Relaxed structures: amorphous SiO2/HfO2 with an oxide layer of 75% Zr and 25% Cs

Each slab has the added oxide between SiO2 below and HfO2 above. Learned potentials melted, quenched and relaxed it. DFT then relaxed only its middle, for up to 12 steps.

A slab (Cs2Hf24O109Si24Zr6), relaxed in r2SCAN:
165
Lattice="10.5 0 0 0 10.5 0 0 0 30" pbc="T T F"
O 9.98 6.447 5.409
O 8.835 9.25 5.429
O 8.344 1.584 5.836
O 1.002 4.284 5.755
Si 9.176 7.733 6.047
O 4.013 0.08 6.21
O 3.7 4.014 6.172
O 8.813 4.104 6.15
Si 10.143 5.045 6.249
O 7.734 7.048 6.239
O 5.351 8.254 6.203
O 2.123 1.965 6.275
Si 8.335 0.041 6.358
O 6.27 3.27 6.42
Si 2.203 3.553 6.58
O 1.362 9.98 6.634
Si 7.845 2.907 6.671
O 6.756 10.362 6.697
O 5.545 5.747 6.79
Si 5.262 9.753 6.826
Si 2.582 0.539 6.862
Si 6.294 7.138 6.92
Si 5.084 4.227 6.988
O 10.095 8.07 7.344
O 9.394 0.018 7.613
Si 0.196 9.522 7.699
O 10.331 5.324 7.851
O 1.98 3.914 8.168
O 7.871 2.614 8.286
O 4.989 9.603 8.413
O 2.798 0.661 8.462
O 6.611 7.559 8.467
O 4.756 4.007 8.558
Si 0.583 4.335 8.898
O 10.26 2.956 9.071
O 0.914 9.46 9.148
Si 6.221 8.906 9.337
O 3.676 6.421 9.477
Si 8.721 2.768 9.642
Si 2.225 10.25 9.7
Si 4.413 4.979 9.797
O 7.441 9.729 9.784
O 0.649 5.01 10.405
O 2.954 8.964 10.404
Si 3.906 7.669 10.551
O 5.389 8.27 10.607
O 8.111 1.659 10.672
O 8.784 4.067 10.652
O 3.602 3.963 10.779
O 5.658 5.435 10.798
O 1.9 0.814 10.859
Si 10.195 4.215 11.504
Cs 9.162 8.66 11.543
O 5.699 2.447 11.69
O 0.575 2.876 11.872
Si 7.189 1.843 12.006
Si 4.342 3.259 12.047
O 3.818 6.898 12.016
Si 1.717 1.758 12.155
Si 5.14 5.939 12.276
O 3.181 2.314 12.64
O 6.919 0.454 12.846
O 8.052 2.837 12.948
O 9.704 4.826 12.941
O 4.752 4.508 13.058
O 6.148 6.622 13.31
O 1.292 0.814 13.379
Si 8.838 3.816 13.969
O 9.049 0.124 14.246
Cs 3.915 9.353 14.169
Si 7.463 0.338 14.407
O 9.95 3.021 14.881
O 7.735 4.55 14.939
Zr 0.267 0.659 15.031
O 7.076 1.734 15.099
Zr 5.937 5.743 15.147
O 3.901 6.042 15.326
O 6.906 9.578 15.286
O 0.971 9.349 15.458
O 1.678 4.554 16.047
Si 2.771 5.666 16.403
O 1.214 1.647 16.534
O 6.226 7.116 16.554
Zr 6.898 2.797 16.739
Zr 0.263 3.327 16.818
O 5.748 4.516 16.798
O 1.899 6.979 17.001
Zr 7.563 8.767 17.042
O 9.125 7.409 17.093
Zr 0.352 8.517 17.103
O 5.54 1.495 17.186
O 8.898 2.401 17.195
O 9.264 10.059 17.169
O 3.507 5.263 17.856
Hf 5.608 5.977 18.337
O 10.487 4.71 18.51
O 0.951 9.799 18.581
O 7.101 10.113 18.586
O 7.473 4.958 18.68
Hf 8.92 1.009 18.752
O 0.321 2.056 18.926
O 7.213 7.505 18.878
O 3.779 10.227 18.872
O 7.2 2.224 18.963
O 3.665 2.278 18.986
O 4.044 7.394 19.002
Hf 5.386 1.039 19.098
Hf 9.021 6.249 19.131
Hf 2.231 6.44 19.086
O 0.351 7.362 19.06
Hf 2.104 0.904 19.265
O 5.344 4.803 20.014
O 9.173 10.058 20.218
Hf 0.215 3.596 20.33
O 2.086 4.809 20.253
Hf 3.76 3.607 20.445
Hf 7.304 3.7 20.371
Hf 0.371 8.928 20.442
Hf 3.96 8.873 20.437
Hf 7.24 8.882 20.424
O 5.621 10.136 20.646
O 9.003 2.344 20.749
O 9.069 4.873 20.656
O 2.154 7.592 20.826
O 9.014 7.567 20.825
O 2.035 10.15 20.813
O 1.98 2.334 20.883
O 5.521 2.383 20.864
O 5.63 7.651 20.965
O 0.301 3.495 22.516
O 3.799 3.494 22.519
O 7.304 3.498 22.521
O 0.305 8.744 22.528
O 3.814 8.748 22.527
O 7.31 8.749 22.531
O 0.306 0.971 22.71
O 3.805 0.972 22.716
O 7.306 0.975 22.723
O 0.306 6.224 22.714
O 3.805 6.224 22.714
O 7.305 6.225 22.721
Hf 2.055 2.089 23.001
Hf 5.555 2.09 23.007
Hf 9.057 2.09 23.004
Hf 2.056 7.34 23.009
Hf 5.557 7.341 23.013
Hf 9.057 7.343 23.014
Hf 0.303 4.753 24.099
Hf 3.802 4.754 24.1
Hf 7.304 4.755 24.105
Hf 0.308 10.008 24.106
Hf 3.807 10.006 24.108
Hf 7.307 10.007 24.112
O 2.054 0.657 24.532
O 5.554 0.657 24.537
O 9.061 0.658 24.534
O 2.052 3.464 24.469
O 5.553 3.464 24.474
O 9.055 3.466 24.473
O 2.054 5.904 24.53
O 5.551 5.904 24.536
O 9.056 5.905 24.534
O 2.059 8.715 24.478
O 5.557 8.717 24.483
O 9.057 8.716 24.486

A slab (Cs2Hf24O109Si24Zr6), relaxed in r2SCAN:
165
Lattice="10.5 0 0 0 10.5 0 0 0 29" pbc="T T F"
O 6.786 10.088 5.01
O 1.712 0.873 5.138
O 9.535 0.22 5.215
O 4.285 0.281 5.203
O 4.627 8.132 5.269
O 4.343 5.45 5.516
O 7.779 2.079 5.569
O 3.583 2.873 5.561
O 2.183 6.984 5.584
Si 5.308 9.598 5.62
Si 8.001 0.454 5.747
Si 3.167 1.306 5.77
Si 0.483 0.132 5.949
O 9.868 6.897 5.894
Si 3.774 6.914 5.98
O 8.024 4.979 6.16
O 0.832 9.074 6.223
Si 4.42 4.039 6.344
Si 0.841 7.464 6.372
Si 7.532 3.424 6.493
O 5.934 3.531 6.551
Si 8.569 6.41 6.783
O 7.524 7.674 7.025
O 5.565 9.463 7.217
O 7.997 10.326 7.277
O 0.487 0.898 7.396
O 3.092 1.121 7.375
O 3.866 6.94 7.625
O 8.294 2.97 7.844
Si 7.041 9.083 7.779
O 3.903 4.361 7.858
O 1.005 6.893 7.896
Si 1.804 0.98 8.341
O 9.058 6.115 8.293
Si 3.947 5.738 8.731
O 0.456 4.566 8.857
Si 0.022 6.111 8.947
O 1.944 2.459 9.059
Si 8.383 2.602 9.449
O 6.891 9.175 9.377
O 1.947 10.263 9.363
O 5.332 5.691 9.535
Si 1.718 3.957 9.648
O 2.742 5.25 9.764
O 7.219 1.55 9.861
Cs 9.7 9.575 9.94
O 9.836 1.981 10.017
O 8.281 3.99 10.238
O 0.01 6.801 10.425
Zr 6.03 0.098 10.609
O 4.1 0.61 10.573
Si 2.59 0.053 10.87
Si 5.663 6.238 11.036
O 4.941 7.655 11.101
O 1.188 3.626 11.15
Si 0.342 2.235 11.317
O 7.265 6.024 11.263
O 1.457 1.07 11.48
Si 8.091 4.68 11.687
O 2.602 9.253 11.769
Si 10.012 6.849 12.024
O 5.192 5.293 12.303
O 9.439 5.349 12.286
O 9.047 8.123 12.394
O 5.866 9.823 12.384
O 7.939 0.726 12.73
O 10.024 2.342 12.685
O 7.681 3.473 12.719
Zr 4.133 8.507 12.888
O 0.683 7.038 13.139
Si 8.5 2.143 13.282
O 6.144 7.616 13.555
Zr 7.543 9.29 13.624
Si 5.342 6.15 13.718
Cs 2.124 4.323 13.812
O 3.829 6.73 13.843
O 3.8 9.444 14.567
O 9.565 9.921 14.601
Zr 10.3 8.067 14.655
O 6.164 5.37 14.83
O 8.628 2.191 14.922
O 8.391 7.726 14.988
O 6.853 10.136 15.329
O 6.104 2.804 15.659
O 8.857 5.225 15.773
Hf 7.019 6.693 16.115
Zr 4.946 9.709 16.12
Hf 8.962 0.523 16.236
O 4.133 1.127 16.219
Zr 7.726 3.647 16.436
O 3.797 3.855 16.368
O 0.672 7.494 16.366
O 5.476 7.787 16.39
Si 4.794 2.542 16.536
O 1.135 4.42 16.618
O 0.288 0.836 16.741
Hf 10.113 5.589 17.285
Si 2.539 4.204 17.363
O 6.688 5.091 17.463
O 8.053 1.939 17.615
O 8.304 6.962 17.813
O 8.308 9.874 17.846
O 2.917 9.587 17.933
O 5.363 2.364 18.102
O 9.277 4.06 18.123
O 2.764 5.719 18.051
O 2.589 2.786 18.249
Hf 1.7 7.956 18.217
O 5.493 9.752 18.228
Hf 1.429 0.829 18.378
Hf 6.672 0.768 18.692
O 0.484 9.436 18.819
O 0.099 6.885 18.877
Hf 9.128 8.408 19.01
Hf 6.925 5.888 19.37
O 5.35 7.104 19.442
O 0.228 1.825 19.475
Hf 9.03 2.693 19.721
O 5.227 4.478 19.74
Hf 4.092 9.696 19.726
Hf 4.109 2.718 19.821
Hf 3.807 5.931 19.842
O 2.782 7.854 20.014
O 2.761 0.739 20.064
O 5.253 0.88 20.151
O 7.935 1.054 20.177
O 7.83 7.654 20.24
O 2.759 4.219 20.333
O 7.861 4.306 20.27
O 3.916 2.559 21.891
O 9.167 2.555 21.887
O 3.917 6.058 21.89
O 9.166 6.054 21.888
O 3.916 9.556 21.89
O 9.166 9.554 21.888
O 1.388 2.555 22.086
O 6.639 2.554 22.085
O 1.389 6.057 22.085
O 6.637 6.054 22.083
O 1.388 9.557 22.085
O 6.637 9.555 22.083
Hf 2.501 0.806 22.374
Hf 7.751 0.805 22.37
Hf 2.501 4.308 22.374
Hf 7.752 4.305 22.37
Hf 2.502 7.807 22.373
Hf 7.751 7.805 22.37
Hf 5.166 2.555 23.475
Hf 10.414 2.554 23.474
Hf 5.165 6.054 23.474
Hf 10.414 6.054 23.473
Hf 5.165 9.554 23.475
Hf 10.415 9.554 23.474
O 3.867 0.808 23.848
O 9.117 0.808 23.845
O 3.867 4.311 23.85
O 9.117 4.306 23.846
O 3.868 7.808 23.849
O 9.117 7.806 23.846
O 1.059 0.804 23.898
O 6.309 0.805 23.896
O 1.058 4.305 23.896
O 6.309 4.304 23.896
O 1.059 7.805 23.898
O 6.31 7.804 23.894

A slab (Cs2Hf24O109Si24Zr6), relaxed in r2SCAN:
165
Lattice="10.5 0 0 0 10.5 0 0 0 29" pbc="T T F"
O 10.209 9.089 5.013
O 7.659 10.104 5.003
O 9.969 1.146 5.1
O 5.818 1.536 5.118
O 5.078 9.391 5.078
O 4.571 6.675 5.194
O 2.568 8.235 5.213
O 1.618 2.688 5.363
Si 9.177 10.267 5.533
Si 6.171 0 5.579
O 4.926 4.071 5.564
O 2.42 5.132 5.604
Si 4.148 8.184 5.667
Si 1.2 8.951 5.727
O 1.77 10.483 5.739
O 7.561 3.459 5.752
Si 0.911 1.338 5.869
Si 6.017 2.934 5.957
Si 4.015 5.354 5.982
Si 1.333 4.062 6.198
O 10.188 4.301 6.205
Si 8.727 3.839 6.842
O 0.701 8.116 7.031
O 6.209 0.022 7.209
O 9.097 10.41 7.173
O 4.386 8.223 7.29
O 0.667 1.459 7.469
O 5.759 2.565 7.528
O 4.184 5.686 7.591
O 1.819 3.884 7.719
O 8.077 5.046 7.703
O 8.884 2.545 7.815
Si 9.695 1.157 8.059
Si 5.887 1.155 8.319
Si 4.749 7.035 8.35
O 6.361 6.863 8.56
Si 0.97 7.788 8.566
Si 7.294 5.608 8.992
O 2.467 7.752 9.044
O 0.221 6.428 9.128
O 4.566 0.796 9.236
Si 2.247 3.942 9.265
O 7.08 1.135 9.381
O 0.202 8.997 9.379
O 3.605 3.105 9.535
O 9.613 0.959 9.663
O 6.603 4.324 9.694
O 1.044 3.193 10.033
O 2.491 5.354 10.016
O 4.517 7.042 9.97
O 8.32 6.188 10.12
Si 2.971 6.844 10.328
Si 3.835 1.724 10.37
Si 8.199 0.694 10.47
Si 9.882 6.217 10.525
Si 9.96 9.13 10.818
O 8.398 9.604 10.79
O 2.4 1.251 11.028
Zr 6.678 3.317 11.391
O 10.029 7.579 11.439
Si 1.404 2.534 11.485
O 10.35 5.069 11.54
O 4.875 2.029 11.623
O 7.787 1.563 11.727
O 2.593 7.457 11.739
O 0.292 9.819 11.992
O 10.469 2.523 12.266
O 5.364 4.51 12.325
O 2.381 3.453 12.38
O 8.188 4.077 12.465
Si 9.798 3.988 12.672
Zr 1.36 8.388 12.994
Zr 4.191 3.308 13.287
Cs 7.03 6.78 13.302
O 0.937 6.89 14.138
O 10.167 4.345 14.196
O 2.141 9.715 14.158
O 5.464 3.382 14.793
O 3.13 1.532 14.934
O 2.977 4.158 14.915
Cs 8.086 1.378 15.129
Zr 1.204 5.263 15.244
Si 2.99 10.384 15.365
O 4.355 9.537 15.48
Si 2.837 2.82 15.933
O 5.641 6.406 16.212
O 1.419 3.16 16.612
Zr 5.476 4.32 16.59
O 1.654 6.27 16.785
Zr 5.192 8.284 16.848
O 2.253 10.421 16.785
O 7.094 3.349 16.944
O 6.754 9.504 16.944
O 3.913 2.89 17.128
O 3.448 8.225 18.267
O 8.627 1.212 18.515
O 3.243 4.888 18.632
O 6.09 1.248 18.709
O 0.719 4.789 18.719
O 5.915 4.832 18.678
O 8.484 8.149 18.718
O 0.801 8.29 18.652
Hf 1.998 9.895 18.703
O 1.12 1.275 18.773
Hf 1.976 3.211 18.753
O 8.467 4.807 18.773
Hf 2.002 6.514 18.798
O 5.954 8.019 18.776
Hf 7.396 10.02 18.839
Hf 7.432 2.936 18.915
Hf 7.411 6.471 19.207
O 3.612 10.177 19.927
O 3.593 2.834 20.024
Hf 10.057 1.227 20.144
Hf 4.865 1.288 20.244
Hf 9.926 4.741 20.246
Hf 4.601 4.783 20.18
Hf 4.616 8.284 20.204
Hf 9.947 8.266 20.207
O 8.891 2.925 20.387
O 3.52 6.611 20.363
O 8.875 10.03 20.359
O 6.114 3.042 20.63
O 0.9 3.068 20.612
O 0.838 6.529 20.595
O 8.805 6.514 20.634
O 6.113 9.949 20.607
O 0.892 9.963 20.617
O 6.047 6.448 20.717
O 4.96 1.254 22.31
O 10.209 1.252 22.306
O 4.962 4.753 22.309
O 10.214 4.755 22.308
O 4.962 8.256 22.31
O 10.212 8.257 22.309
O 2.237 1.254 22.508
O 7.488 1.253 22.505
O 2.241 4.752 22.507
O 7.49 4.754 22.503
O 2.24 8.254 22.506
O 7.489 8.254 22.513
Hf 1.127 3.004 22.793
Hf 6.376 3.003 22.792
Hf 1.129 6.503 22.792
Hf 6.378 6.503 22.794
Hf 1.127 10.003 22.791
Hf 6.377 10.004 22.795
Hf 3.712 1.253 23.897
Hf 8.964 1.252 23.893
Hf 3.715 4.752 23.896
Hf 8.963 4.752 23.894
Hf 3.714 8.254 23.895
Hf 8.966 8.252 23.897
O 2.568 3.004 24.321
O 5.01 3.002 24.266
O 7.818 3.003 24.317
O 10.259 3.003 24.264
O 2.57 6.504 24.318
O 5.011 6.502 24.267
O 7.82 6.501 24.32
O 10.261 6.505 24.265
O 2.569 10.004 24.319
O 5.01 10.005 24.268
O 7.821 10.005 24.321
O 10.262 10.004 24.266

A slab (Cs2Hf24O109Si24Zr6), relaxed in r2SCAN:
165
Lattice="10.5 0 0 0 10.5 0 0 0 30" pbc="T T F"
O 7.376 3.233 5.173
O 6.539 0.26 5.581
Si 7.037 1.801 5.958
O 9.09 5.178 6.073
O 6.461 5.6 6.127
Si 7.638 4.477 6.214
O 8.537 1.467 6.486
O 10.352 9.984 6.542
O 4.227 7.091 6.587
O 6.605 8.215 6.645
O 5.668 2.308 6.698
O 0.634 2.072 6.766
O 10.481 7.232 6.801
Si 6.073 9.755 6.797
O 4.453 9.65 6.934
Si 5.798 6.813 6.956
Si 9.944 0.983 7.072
O 2.06 8.692 7.068
O 3.15 3.108 7.163
O 0.946 4.693 7.175
Si 10.15 5.696 7.198
Si 0.469 8.68 7.318
Si 3.575 8.362 7.404
Si 1.544 3.213 7.504
O 7.687 3.846 7.712
Si 4.573 2.698 7.824
O 6.627 10.364 8.213
O 5.784 6.479 8.563
O 9.738 0.863 8.673
O 5.279 3.87 8.738
O 9.519 5.755 8.691
O 4.537 1.378 8.779
O 0.088 8.867 8.9
O 3.736 7.984 8.993
O 1.504 2.949 9.091
Si 6.876 3.673 9.096
Si 5.978 0.838 9.345
O 7.006 2.123 9.51
Si 0.024 10.318 9.641
Si 4.85 7.08 9.716
O 1.441 0.522 10.007
Si 8.817 5.668 10.128
O 7.535 4.667 10.175
Si 1.464 2.113 10.495
O 4.165 5.918 10.591
O 8.297 7.139 10.558
O 5.79 8.057 10.58
O 5.849 0.266 10.831
O 9.903 9.931 11.055
O 9.877 5.096 11.202
O 2.873 2.293 11.287
Si 7.132 7.807 11.43
O 0.254 2.408 11.514
O 1.831 5.987 11.805
Si 3.418 5.725 12.009
O 7.639 9.22 12.064
Si 8.993 10.123 12.341
Si 0.349 5.652 12.391
O 8.436 1.126 12.492
Cs 2.272 9.401 12.569
Si 3.531 2.678 12.719
O 3.767 4.308 12.691
O 6.63 6.89 12.664
Zr 6.18 0.357 12.882
O 10.109 6.999 12.879
O 4.904 1.876 12.962
O 3.927 6.917 12.986
Zr 9.608 2.979 13.21
O 0.439 4.488 13.482
O 5.292 9.075 13.48
Si 5.364 7.462 13.572
O 9.71 9.414 13.604
O 2.558 2.315 13.958
O 8.2 4.151 14.137
Si 9.809 7.873 14.226
O 7.161 0.588 14.607
O 10.193 1.91 14.811
O 5.595 6.607 14.915
O 8.422 7.43 14.98
O 0.577 7.678 15.167
Zr 7.223 5.533 15.36
O 1.497 10.084 15.53
Zr 1.804 1.441 15.594
Cs 3.029 5.109 15.797
Zr 8.544 1.149 15.908
O 9.342 9.9 16.344
O 6.216 4.267 16.442
O 3.707 0.771 16.522
O 5.774 9.176 16.564
Zr 7.763 8.584 16.852
Hf 0.84 8.741 16.887
O 6.276 1.135 16.989
Si 5.077 0.035 17.055
O 8.405 2.511 17.318
O 7.14 6.684 17.274
O 1.685 2.267 17.382
O 2.255 7.458 17.517
O 9.725 7.626 17.587
Hf 6.521 2.886 17.82
O 4.452 2.799 18.503
O 7.836 9.693 18.478
O 1.46 10.118 18.523
Hf 2.911 1.358 18.628
O 4.529 10.421 18.64
O 8.156 4.912 18.903
O 1.026 5.109 18.873
O 4.523 5.575 18.98
Hf 9.777 6.312 19.081
Hf 6.513 6.344 19.223
Hf 2.577 6.558 19.247
O 6.527 2.894 19.889
O 0.715 7.495 19.912
O 5.905 8.088 19.867
O 8.278 7.316 20.007
O 2.658 2.696 20.192
Hf 4.502 3.931 20.246
O 9.911 2.66 20.303
O 3.087 8.13 20.318
Hf 7.965 9.286 20.354
Hf 1.206 9.371 20.38
Hf 4.62 9.468 20.441
Hf 8.266 3.705 20.519
Hf 1.008 3.819 20.463
O 2.849 0.117 20.841
O 9.82 10.07 20.822
O 2.808 5.161 20.9
O 6.293 5.184 20.907
O 9.841 5.181 20.947
O 6.37 10.442 20.964
O 1.092 3.997 22.561
O 4.586 3.997 22.56
O 8.089 4.002 22.555
O 1.087 9.248 22.558
O 4.595 9.249 22.556
O 8.086 9.25 22.558
O 8.09 1.278 22.742
O 4.589 6.525 22.75
O 1.088 1.273 22.758
O 4.592 1.273 22.752
O 1.092 6.522 22.753
O 8.089 6.525 22.751
Hf 2.839 0.16 23.041
Hf 6.341 0.158 23.04
Hf 9.837 0.16 23.042
Hf 2.84 5.408 23.046
Hf 6.338 5.41 23.041
Hf 9.839 5.411 23.041
Hf 1.089 2.746 24.145
Hf 4.591 2.742 24.143
Hf 8.089 2.744 24.137
Hf 1.089 7.994 24.141
Hf 4.591 7.994 24.141
Hf 8.088 7.995 24.142
O 2.839 4.036 24.519
O 6.338 4.035 24.511
O 9.838 4.038 24.512
O 2.839 9.287 24.51
O 6.339 9.286 24.516
O 9.834 9.287 24.513
O 2.841 1.595 24.569
O 6.344 1.593 24.566
O 9.834 1.596 24.568
O 2.841 6.846 24.569
O 6.338 6.844 24.568
O 9.839 6.846 24.567

A slab (Cs2Hf24O109Si24Zr6), relaxed in r2SCAN:
165
Lattice="10.5 0 0 0 10.5 0 0 0 30" pbc="T T F"
O 6.931 1.698 5.337
O 6.355 4.455 5.567
O 7.755 9.486 5.561
O 8.863 3.273 5.686
O 6.727 7.056 5.837
O 9.401 7.14 5.924
Si 7.271 3.165 5.981
Si 6.895 0.259 6.139
O 5.298 10.439 6.141
O 0.881 2.665 6.174
Si 8.002 7.991 6.223
O 4.234 6.1 6.252
Si 5.842 5.8 6.382
O 1.516 6.285 6.39
O 3.029 1.208 6.759
Si 10.006 3.238 6.824
O 3.01 3.944 6.782
Si 10.464 6.344 6.931
Si 2.876 5.554 6.975
Si 2.219 2.569 7.093
Si 4.367 0.51 7.345
O 10.113 4.796 7.269
O 7.133 3.147 7.594
O 7.339 0.576 7.698
O 8.03 8.326 7.808
O 6.109 5.636 7.969
O 9.803 2.257 8.142
O 5.075 1.674 8.247
O 4.183 9.731 8.307
O 10.271 7.116 8.354
Si 6.678 1.872 8.464
O 2.779 5.827 8.575
O 1.797 2.549 8.673
Si 8.895 7.682 9.013
Si 0.369 2.158 9.411
Si 6.561 5.617 9.512
O 7.773 6.692 9.717
O 0.121 0.604 9.841
Si 3.683 6.289 9.843
O 4.313 7.765 9.795
Si 4.412 9.35 9.829
O 7.231 4.278 10.134
O 9.436 8.689 10.094
O 6.797 1.832 10.226
O 5.077 5.52 10.203
O 5.904 9.83 10.328
O 3.122 9.948 10.571
O 0.221 3.063 10.722
Si 9.927 10.027 10.824
O 2.564 6.168 10.983
Si 6.85 0.337 11.208
O 8.438 0.054 11.333
Si 6.996 3.365 11.435
O 0.68 9.527 11.756
Si 2.3 9.655 11.932
O 8.246 2.904 12.233
O 5.751 3.868 12.361
Si 2.7 6.685 12.497
O 6.111 0.576 12.601
O 2.945 8.293 12.566
Zr 10.302 3.028 12.732
O 2.749 0.361 12.874
O 4.045 5.981 13.054
O 10.358 1.219 13.345
O 1.325 6.394 13.251
Si 5.104 4.844 13.558
O 1.636 3.005 13.918
O 8.623 7.156 13.935
O 9.689 4.508 13.986
O 6.342 5.709 14.191
Zr 1.583 0.94 14.372
O 6.148 8.366 14.429
Zr 5.364 10.262 14.355
Zr 10.372 6.176 14.55
Si 7.163 7.086 14.6
O 4.291 4.026 14.679
O 0.879 9.577 14.96
O 3.64 0.198 15.343
O 6.494 0.563 15.643
Hf 2.504 3.798 15.705
O 1.217 5.275 15.808
Cs 3.549 7.109 16.053
O 7.545 6.833 16.208
O 1.797 1.909 16.305
Si 0.133 9.584 16.378
Cs 7.509 3.618 16.502
O 9.88 8.09 16.499
O 9.698 0.406 16.605
Si 8.5 7.605 17.281
Zr 3.193 0.321 17.483
O 3.461 4.068 17.457
O 4.653 9.308 17.452
O 1.276 9.9 17.518
Zr 6.335 0.113 17.618
O 7.705 8.947 17.784
O 4.774 1.543 17.884
Hf 0.304 1.553 17.894
O 9.975 3.257 18.34
O 8.771 6.721 18.59
O 7.252 1.311 18.831
O 2.208 1.772 18.856
O 2.908 6.972 18.986
Hf 4.326 3.311 19.057
O 6.137 4.036 19.194
O 6.045 7.039 19.403
Hf 4.285 8.315 19.437
O 3.246 10.026 19.496
O 9.982 1.052 19.622
O 5.895 9.765 19.696
Hf 7.539 8.502 19.85
O 9.59 8.568 20.038
Hf 9.788 3.242 20.332
O 0.628 4.947 20.326
O 4.111 4.734 20.557
O 8.415 4.803 20.576
Hf 6.391 5.463 20.593
Hf 9.764 6.475 20.563
Hf 2.483 0.93 20.749
Hf 6.548 1.031 20.691
Hf 2.523 6.057 20.703
O 4.514 1.858 20.864
Hf 9.899 10.242 21.084
O 4.148 7.501 21.246
O 7.823 10.013 21.209
O 0.968 2.345 21.267
O 8.058 2.267 21.253
O 7.835 7.116 21.266
O 0.992 7.285 21.286
O 1.28 10.014 21.302
O 2.712 0.929 22.869
O 6.215 0.93 22.869
O 9.71 0.924 22.866
O 2.706 6.178 22.867
O 6.213 6.181 22.864
O 9.716 6.173 22.865
O 9.712 3.45 23.061
O 2.713 3.455 23.058
O 6.212 3.456 23.055
O 2.712 8.705 23.058
O 6.212 8.707 23.056
O 9.714 8.701 23.058
Hf 0.962 2.336 23.35
Hf 4.461 7.59 23.348
Hf 7.961 7.588 23.346
Hf 4.462 2.339 23.35
Hf 7.961 2.337 23.351
Hf 0.962 7.584 23.351
Hf 2.712 4.922 24.449
Hf 6.212 4.923 24.446
Hf 9.712 4.921 24.449
Hf 6.213 10.173 24.449
Hf 9.712 10.17 24.449
Hf 2.712 10.172 24.451
O 0.96 0.961 24.821
O 4.462 0.964 24.821
O 7.963 0.963 24.825
O 0.959 6.212 24.826
O 4.46 6.214 24.817
O 7.961 6.215 24.817
O 0.963 3.771 24.876
O 4.463 3.773 24.875
O 7.959 3.774 24.876
O 0.963 9.021 24.877
O 4.463 9.022 24.877
O 7.961 9.022 24.873
